Relaxed structures from a DFT study of Hf(NMe2)4 adsorbed on 4H-SiC(0001), with one H on each top Si atom

They can include metastable forms and reference structures, such as a clean host or a free molecule. Learned potentials proposed many of the starting structures, and made any amorphous part.

A slab (C56H48HfN4Si48), relaxed in r2SCAN+rVV10 with the first 36 atoms held:
157
Lattice="10.6518 0 0 -5.3259 9.2248 0 0 0 35" pbc="T T F"
H 0 0 5
H 5.326 0 5
H 2.663 1.537 5
H 7.989 1.537 5
H 0 3.075 5
H 5.326 3.075 5
H -2.663 4.612 5
H 2.663 4.612 5
H 0 6.15 5
H 5.326 6.15 5
H -2.663 7.687 5
H 2.663 7.687 5
C 0 0 6.098
C 5.326 0 6.098
C 2.663 1.537 6.098
C 7.989 1.537 6.098
C 0 3.075 6.098
C 5.326 3.075 6.098
C -2.663 4.612 6.098
C 2.663 4.612 6.098
C 0 6.15 6.098
C 5.326 6.15 6.098
C -2.663 7.687 6.098
C 2.663 7.687 6.098
Si 3.551 0 6.729
Si 8.877 0 6.729
Si 0.888 1.537 6.729
Si 6.213 1.537 6.729
Si -1.775 3.075 6.729
Si 3.551 3.075 6.729
Si 0.888 4.612 6.729
Si 6.213 4.612 6.729
Si -1.775 6.15 6.729
Si 3.551 6.15 6.729
Si -4.438 7.687 6.729
Si 0.888 7.687 6.729
C 3.551 0 8.617
C 8.877 0 8.616
C 0.888 1.537 8.617
C 6.213 1.537 8.617
C -1.775 3.075 8.617
C 3.551 3.075 8.616
C 0.888 4.612 8.617
C 6.213 4.612 8.617
C 3.551 6.15 8.617
C -1.775 6.15 8.616
C -4.438 7.687 8.617
C 0.888 7.687 8.617
Si 0 0 9.246
Si 5.326 0 9.246
Si 2.663 1.538 9.246
Si 7.989 1.537 9.245
Si 0 3.075 9.246
Si 5.325 3.075 9.246
Si -2.663 4.613 9.245
Si 2.663 4.612 9.246
Si 5.326 6.15 9.246
Si 0 6.15 9.246
Si -2.663 7.687 9.246
Si 2.663 7.688 9.246
C -0.001 0 11.129
C 5.326 0 11.13
C 2.663 1.538 11.129
C 7.989 1.537 11.128
C 0 3.075 11.13
C 5.325 3.075 11.128
C -2.663 4.613 11.128
C 2.663 4.612 11.129
C -0.001 6.15 11.129
C 5.326 6.15 11.13
C -2.663 7.687 11.13
C 2.663 7.688 11.129
Si 1.775 0 11.762
Si 7.101 0.001 11.764
Si -0.888 1.538 11.765
Si 4.438 1.538 11.765
Si 1.775 3.075 11.764
Si 7.101 3.075 11.76
Si -0.888 4.612 11.764
Si 4.438 4.612 11.764
Si -3.551 6.149 11.766
Si 1.775 6.15 11.761
Si -0.888 7.688 11.764
Si 4.438 7.687 11.764
C 7.101 3.075 13.645
C 1.775 0.001 13.65
C 7.101 0 13.657
C -0.889 1.538 13.659
C 4.438 1.539 13.66
C 1.775 3.075 13.658
C -0.888 4.613 13.657
C 4.438 4.613 13.657
C -3.551 6.149 13.661
C 1.774 6.15 13.651
C -0.888 7.688 13.658
C 4.438 7.687 13.658
Si 0.002 0 14.271
Si 5.326 0.001 14.274
Si 2.661 1.536 14.272
Si 7.985 1.542 14.274
Si -0.001 3.076 14.275
Si 5.332 3.077 14.274
Si 2.662 4.615 14.27
Si 7.987 4.607 14.275
Si 0.001 6.15 14.27
Si 5.325 6.149 14.276
Si -2.665 7.69 14.271
Si 2.661 7.686 14.269
H 5.328 -0.001 15.767
H 2.65 1.526 15.762
H 7.966 1.559 15.764
H -0.001 3.077 15.767
H 5.36 3.088 15.761
H 2.654 4.627 15.761
H 7.984 4.577 15.763
H 5.321 6.148 15.768
H 0.011 6.15 15.762
H -2.669 7.708 15.761
H 2.654 7.674 15.76
H -5.311 9.222 15.762
H 3.569 3.223 17.427
H -1.87 6.119 17.392
H 3.407 9.174 17.408
H 4.514 1.772 17.761
H 7.093 5.984 17.891
H 9.58 1.388 17.982
C 4.117 2.684 18.213
H -0.237 4.369 18.209
C -2.529 5.863 18.233
H 1.049 8.78 18.177
C 8.887 0.597 18.282
H 4.236 5.375 18.528
N -2.298 4.517 18.696
N 7.643 1.157 18.754
N 5.177 3.491 18.766
H 3.376 2.394 18.977
H -2.337 6.607 19.025
C 6.671 0.127 19.07
C -0.914 4.301 19.074
H 4.052 9.209 19.054
Hf 7.096 3.038 19.29
C 4.669 4.735 19.312
H 5.756 0.565 19.489
H -0.78 3.306 19.517
H -0.576 5.034 19.823
H 5.47 5.311 19.791
H 1.731 8.634 19.81
H 3.891 4.566 20.073
N 7.225 3.145 21.329
H 7.566 5.218 21.349
H 6.941 1.095 21.7
C 7.407 4.389 22.044
C 7.065 2.035 22.243
H -2.37 4.348 22.712
H 6.536 4.639 22.671
H 7.941 1.921 22.9
H 6.187 2.162 22.896

A slab (C56H48HfN4Si48), relaxed in r2SCAN+rVV10 with the first 36 atoms held:
157
Lattice="10.6518 0 0 -5.3259 9.2248 0 0 0 35" pbc="T T F"
H 0 0 5
H 5.326 0 5
H 2.663 1.537 5
H 7.989 1.537 5
H 0 3.075 5
H 5.326 3.075 5
H -2.663 4.612 5
H 2.663 4.612 5
H 0 6.15 5
H 5.326 6.15 5
H -2.663 7.687 5
H 2.663 7.687 5
C 0 0 6.098
C 5.326 0 6.098
C 2.663 1.537 6.098
C 7.989 1.537 6.098
C 0 3.075 6.098
C 5.326 3.075 6.098
C -2.663 4.612 6.098
C 2.663 4.612 6.098
C 0 6.15 6.098
C 5.326 6.15 6.098
C -2.663 7.687 6.098
C 2.663 7.687 6.098
Si 3.551 0 6.729
Si 8.877 0 6.729
Si 0.888 1.537 6.729
Si 6.213 1.537 6.729
Si -1.775 3.075 6.729
Si 3.551 3.075 6.729
Si 0.888 4.612 6.729
Si 6.213 4.612 6.729
Si -1.775 6.15 6.729
Si 3.551 6.15 6.729
Si -4.438 7.687 6.729
Si 0.888 7.687 6.729
C 3.551 0 8.617
C 8.877 0 8.617
C 0.888 1.537 8.617
C 6.214 1.537 8.616
C -1.775 3.075 8.617
C 3.551 3.075 8.617
C 0.888 4.612 8.616
C 6.213 4.612 8.617
C -1.775 6.15 8.617
C 3.551 6.15 8.617
C -4.438 7.687 8.616
C 0.888 7.687 8.617
Si 0 -0.001 9.246
Si 5.326 0 9.246
Si 2.663 1.538 9.246
Si 7.988 1.538 9.246
Si 0 3.075 9.246
Si 5.326 3.074 9.246
Si -2.663 4.612 9.246
Si 2.663 4.612 9.246
Si 0 6.149 9.246
Si 5.326 6.15 9.246
Si -2.663 7.687 9.246
Si 2.663 7.687 9.246
C 0 -0.001 11.129
C 5.326 0 11.129
C 2.663 1.538 11.13
C 7.988 1.538 11.129
C 0.001 3.075 11.129
C 5.326 3.074 11.128
C -2.663 4.612 11.13
C 2.662 4.612 11.128
C 0 6.149 11.129
C 5.326 6.15 11.129
C -2.663 7.687 11.129
C 2.663 7.687 11.13
Si 1.775 0 11.764
Si 7.101 0 11.764
Si -0.888 1.538 11.761
Si 4.438 1.538 11.764
Si 1.776 3.075 11.766
Si 7.101 3.075 11.765
Si -0.888 4.612 11.764
Si 4.438 4.612 11.76
Si -3.551 6.15 11.764
Si 1.775 6.15 11.764
Si -0.888 7.687 11.762
Si 4.438 7.687 11.766
C -0.888 1.538 13.648
C 4.439 4.612 13.646
C 1.775 0 13.657
C 7.101 0 13.658
C 4.438 1.538 13.657
C 1.776 3.076 13.66
C 7.1 3.075 13.66
C -0.888 4.612 13.658
C -3.551 6.15 13.657
C 1.775 6.15 13.657
C -0.888 7.687 13.653
C 4.438 7.686 13.661
Si -0.002 0.003 14.27
Si 2.664 1.538 14.274
Si 7.991 1.537 14.27
Si -0.002 3.073 14.271
Si 5.322 3.079 14.274
Si -2.664 4.613 14.275
Si 2.669 4.615 14.274
Si 5.325 6.144 14.275
Si 0 6.151 14.271
Si -2.663 7.687 14.271
Si 2.662 7.687 14.276
Si -0.001 9.224 14.27
H -0.006 0.024 15.759
H 2.666 1.535 15.767
H 8.008 1.533 15.76
H -0.015 3.059 15.761
H 5.303 3.095 15.764
H -2.663 4.615 15.768
H 2.696 4.627 15.762
H 5.323 6.114 15.763
H -0.005 6.16 15.762
H -2.656 7.688 15.763
H 2.657 7.686 15.768
H -0.007 9.214 15.761
H 6.157 1.52 17.389
H 0.913 4.635 17.428
H 5.992 7.684 17.395
H 1.909 3.211 17.741
H 4.31 7.482 17.896
H 6.968 2.981 17.961
H 3.818 1.055 18.179
C 1.475 4.099 18.208
H -2.956 6.013 18.21
C 5.345 7.404 18.238
C 6.303 2.169 18.265
H 1.489 6.783 18.568
N 5.632 6.071 18.704
N 5.048 2.688 18.753
N 2.5 4.934 18.785
H 6.821 1.567 19.028
H 0.74 3.767 18.96
H 5.507 8.159 19.026
C 4.109 1.629 19.072
C 7.025 5.914 19.078
Hf 4.435 4.544 19.302
C 1.943 6.149 19.346
H 3.186 2.039 19.505
H 7.203 4.925 19.518
H 4.523 0.918 19.804
H -3.317 6.659 19.826
H 2.721 6.749 19.835
H 1.17 5.941 20.101
N 4.577 4.638 21.342
H 4.753 6.733 21.366
H 4.478 2.571 21.705
C 4.667 5.892 22.06
C 4.529 3.516 22.251
H 5.55 5.918 22.717
H 3.787 6.069 22.697
H 5.423 3.476 22.893
H 3.656 3.564 22.921

A slab (C56H48HfN4Si48), relaxed in r2SCAN+rVV10 with the first 36 atoms held:
157
Lattice="10.6518 0 0 -5.3259 9.2248 0 0 0 35" pbc="T T F"
H 0 0 5
H 5.326 0 5
H 2.663 1.537 5
H 7.989 1.537 5
H 0 3.075 5
H 5.326 3.075 5
H -2.663 4.612 5
H 2.663 4.612 5
H 0 6.15 5
H 5.326 6.15 5
H -2.663 7.687 5
H 2.663 7.687 5
C 0 0 6.098
C 5.326 0 6.098
C 2.663 1.537 6.098
C 7.989 1.537 6.098
C 0 3.075 6.098
C 5.326 3.075 6.098
C -2.663 4.612 6.098
C 2.663 4.612 6.098
C 0 6.15 6.098
C 5.326 6.15 6.098
C -2.663 7.687 6.098
C 2.663 7.687 6.098
Si 3.551 0 6.729
Si 8.877 0 6.729
Si 0.888 1.537 6.729
Si 6.213 1.537 6.729
Si -1.775 3.075 6.729
Si 3.551 3.075 6.729
Si 0.888 4.612 6.729
Si 6.213 4.612 6.729
Si -1.775 6.15 6.729
Si 3.551 6.15 6.729
Si -4.438 7.687 6.729
Si 0.888 7.687 6.729
C 3.551 0 8.617
C 8.877 0 8.617
C 0.888 1.537 8.617
C 6.214 1.537 8.617
C -1.775 3.075 8.617
C 3.551 3.075 8.617
C 0.888 4.612 8.617
C 6.213 4.612 8.617
C -1.775 6.15 8.617
C 3.551 6.15 8.617
C -4.438 7.687 8.617
C 0.888 7.687 8.617
Si 0.001 -0.001 9.246
Si 5.326 0 9.246
Si 2.663 1.537 9.246
Si 7.989 1.537 9.246
Si 0 3.075 9.245
Si 5.326 3.075 9.246
Si -2.663 4.612 9.245
Si 2.663 4.612 9.246
Si 0 6.15 9.245
Si 5.326 6.149 9.246
Si -2.663 7.687 9.246
Si 2.663 7.687 9.246
C 0.001 -0.001 11.13
C 5.326 0 11.129
C 2.663 1.537 11.129
C 7.989 1.537 11.13
C 0 3.075 11.128
C 5.326 3.075 11.13
C -2.663 4.612 11.129
C 2.663 4.612 11.13
C 5.325 6.149 11.129
C 0 6.15 11.128
C -2.663 7.687 11.13
C 2.663 7.687 11.129
Si 1.776 0 11.766
Si 7.101 -0.001 11.764
Si -0.887 1.537 11.763
Si 4.439 1.537 11.764
Si 1.775 3.074 11.763
Si 7.101 3.075 11.765
Si -0.888 4.613 11.761
Si 4.438 4.612 11.765
Si -3.551 6.149 11.762
Si 1.775 6.15 11.763
Si -0.887 7.687 11.764
Si 4.438 7.687 11.765
C 1.777 0 13.66
C -0.886 1.537 13.653
C 4.439 1.538 13.655
C 1.774 3.074 13.654
C 7.102 3.075 13.659
C -0.888 4.614 13.652
C 4.438 4.611 13.659
C 7.1 6.149 13.653
C 1.775 6.15 13.655
C -0.887 7.687 13.656
C 4.438 7.687 13.658
C 1.774 9.223 13.657
Si 0.001 0 14.275
Si 5.324 0.001 14.275
Si 2.665 1.54 14.277
Si 7.991 1.535 14.27
Si -0.002 3.076 14.269
Si 5.326 3.073 14.277
Si -2.662 4.614 14.271
Si 2.66 4.611 14.27
Si 0 6.149 14.272
Si 5.326 6.149 14.273
Si -2.663 7.684 14.271
Si 2.663 7.687 14.274
H 5.319 0.002 15.767
H 10.65 0.001 15.767
H 8.002 1.527 15.759
H 2.679 1.553 15.767
H -0.013 3.085 15.758
H 5.322 3.067 15.77
H -2.655 4.626 15.76
H 2.647 4.608 15.759
H 0 6.147 15.763
H 5.33 6.149 15.765
H -2.662 7.671 15.76
H 2.662 7.685 15.766
H 7.336 3.01 17.4
H 1.012 1.946 17.491
H -2.943 9.135 17.51
H 6.831 0.553 17.739
H 4.06 4.346 17.669
H 2.86 5.542 18.173
H 4.595 5.896 18.328
C 7.029 3.165 18.444
C 3.836 5.104 18.436
C 1.324 2.135 18.529
H 6.616 4.175 18.521
C 2.637 0.144 18.554
H 1.328 3.217 18.687
C 6.597 0.836 18.777
N 2.626 1.569 18.806
H -1.702 8.938 18.753
N 6.063 2.178 18.874
H 7.944 3.13 19.055
H 5.885 0.101 19.166
H 0.546 1.701 19.178
H -3.415 8.839 19.191
H 7.525 0.729 19.361
Hf 4.213 2.528 19.674
N 3.839 4.514 19.759
H 2.574 5.939 20.669
C 3.562 5.473 20.8
H 4.303 6.286 20.81
N 4.288 1.782 21.562
H 2.251 1.284 21.668
H 6.354 2.09 21.784
H 3.579 4.985 21.776
C 3.158 1.22 22.274
C 5.507 1.681 22.34
H 3.323 0.161 22.525
H 5.742 0.634 22.59
H 2.971 1.75 23.22
H 5.429 2.23 23.289

A slab (C56H48HfN4Si48), relaxed in r2SCAN+rVV10 with the first 36 atoms held:
157
Lattice="10.6518 0 0 -5.3259 9.2248 0 0 0 35" pbc="T T F"
H 0 0 5
H 5.326 0 5
H 2.663 1.537 5
H 7.989 1.537 5
H 0 3.075 5
H 5.326 3.075 5
H -2.663 4.612 5
H 2.663 4.612 5
H 0 6.15 5
H 5.326 6.15 5
H -2.663 7.687 5
H 2.663 7.687 5
C 0 0 6.098
C 5.326 0 6.098
C 2.663 1.537 6.098
C 7.989 1.537 6.098
C 0 3.075 6.098
C 5.326 3.075 6.098
C -2.663 4.612 6.098
C 2.663 4.612 6.098
C 0 6.15 6.098
C 5.326 6.15 6.098
C -2.663 7.687 6.098
C 2.663 7.687 6.098
Si 3.551 0 6.729
Si 8.877 0 6.729
Si 0.888 1.537 6.729
Si 6.213 1.537 6.729
Si -1.775 3.075 6.729
Si 3.551 3.075 6.729
Si 0.888 4.612 6.729
Si 6.213 4.612 6.729
Si -1.775 6.15 6.729
Si 3.551 6.15 6.729
Si -4.438 7.687 6.729
Si 0.888 7.687 6.729
C 3.551 0 8.617
C 8.877 0 8.617
C 0.888 1.537 8.617
C 6.214 1.537 8.617
C -1.775 3.075 8.617
C 3.551 3.075 8.617
C 0.888 4.612 8.617
C 6.214 4.612 8.617
C -1.775 6.149 8.617
C 3.551 6.149 8.617
C -4.438 7.687 8.617
C 0.888 7.687 8.617
Si 0 0 9.245
Si 5.326 0 9.246
Si 2.663 1.537 9.246
Si 7.989 1.537 9.246
Si 0 3.075 9.246
Si 5.326 3.075 9.246
Si -2.663 4.612 9.246
Si 2.663 4.612 9.246
Si 0 6.149 9.246
Si 5.326 6.149 9.246
Si -2.663 7.687 9.246
Si 2.663 7.687 9.245
C 0.001 0 11.128
C 5.326 0 11.13
C 2.663 1.537 11.129
C 7.989 1.537 11.129
C 0 3.074 11.13
C 5.326 3.074 11.129
C -2.663 4.612 11.129
C 2.663 4.612 11.129
C 0 6.149 11.129
C 5.327 6.149 11.129
C -2.663 7.686 11.129
C 2.662 7.687 11.128
Si 1.776 -0.001 11.763
Si 7.101 0 11.764
Si -0.887 1.537 11.765
Si 4.438 1.537 11.764
Si 1.776 3.074 11.764
Si 7.101 3.074 11.764
Si -0.888 4.612 11.764
Si 4.438 4.612 11.763
Si -3.55 6.149 11.765
Si 1.775 6.149 11.764
Si -0.888 7.686 11.763
Si 4.438 7.687 11.761
C 4.437 7.688 13.649
C 1.777 -0.001 13.654
C 7.101 0 13.656
C -0.887 1.536 13.659
C 4.439 1.537 13.657
C 1.776 3.074 13.656
C 7.101 3.074 13.655
C -0.888 4.612 13.655
C 4.439 4.612 13.656
C -3.55 6.149 13.658
C 1.776 6.15 13.658
C -0.887 7.686 13.655
Si 2.663 1.537 14.274
Si 7.988 1.538 14.274
Si 0.001 3.076 14.272
Si 5.328 3.075 14.274
Si 2.664 4.612 14.274
Si 7.99 4.609 14.277
Si -0.001 6.149 14.274
Si 5.324 6.152 14.266
Si -2.662 7.687 14.273
Si 2.664 7.688 14.272
Si -5.324 9.22 14.27
Si 0 9.223 14.27
H 2.661 1.537 15.766
H 7.985 1.541 15.764
H 0.002 3.082 15.761
H 5.331 3.079 15.765
H 2.664 4.61 15.766
H 7.993 4.594 15.767
H -0.004 6.148 15.766
H 5.314 6.165 15.753
H -2.658 7.693 15.764
H 2.669 7.69 15.765
H -0.004 9.217 15.759
H 5.334 9.201 15.759
H -0.608 1.443 17.393
H 6.958 6.034 17.398
H 4.748 4.862 17.544
H 6.275 1.642 17.615
H 4.702 1.025 18.126
H 0.796 9.18 18.121
H 0.01 3.769 18.153
H 8.766 0.58 18.264
C 5.782 0.98 18.343
C 9.6 1.278 18.385
C 7.102 5.791 18.46
C 4.976 4.695 18.607
H -2.472 5.69 18.624
N 6.401 4.585 18.843
H 4.462 3.781 18.917
H -0.283 0.779 18.998
N 9.158 2.516 18.983
H 6.755 6.662 19.04
C -0.4 3.455 19.126
H 4.536 5.535 19.166
N 6.089 1.383 19.699
H 0.43 3.024 19.706
Hf 7.316 2.994 19.736
H -0.726 4.357 19.655
H 4.354 0.561 20.578
H 0.444 8.723 20.597
C 5.449 0.548 20.685
H 5.695 0.894 21.69
N 7.625 3.57 21.659
H 6.301 5.194 21.701
H 9.082 2.08 21.941
C 7.016 4.686 22.351
C 8.601 2.894 22.491
H -2.882 5.423 22.67
H -1.259 3.581 22.827
H 6.483 4.36 23.255
H 8.139 2.465 23.392
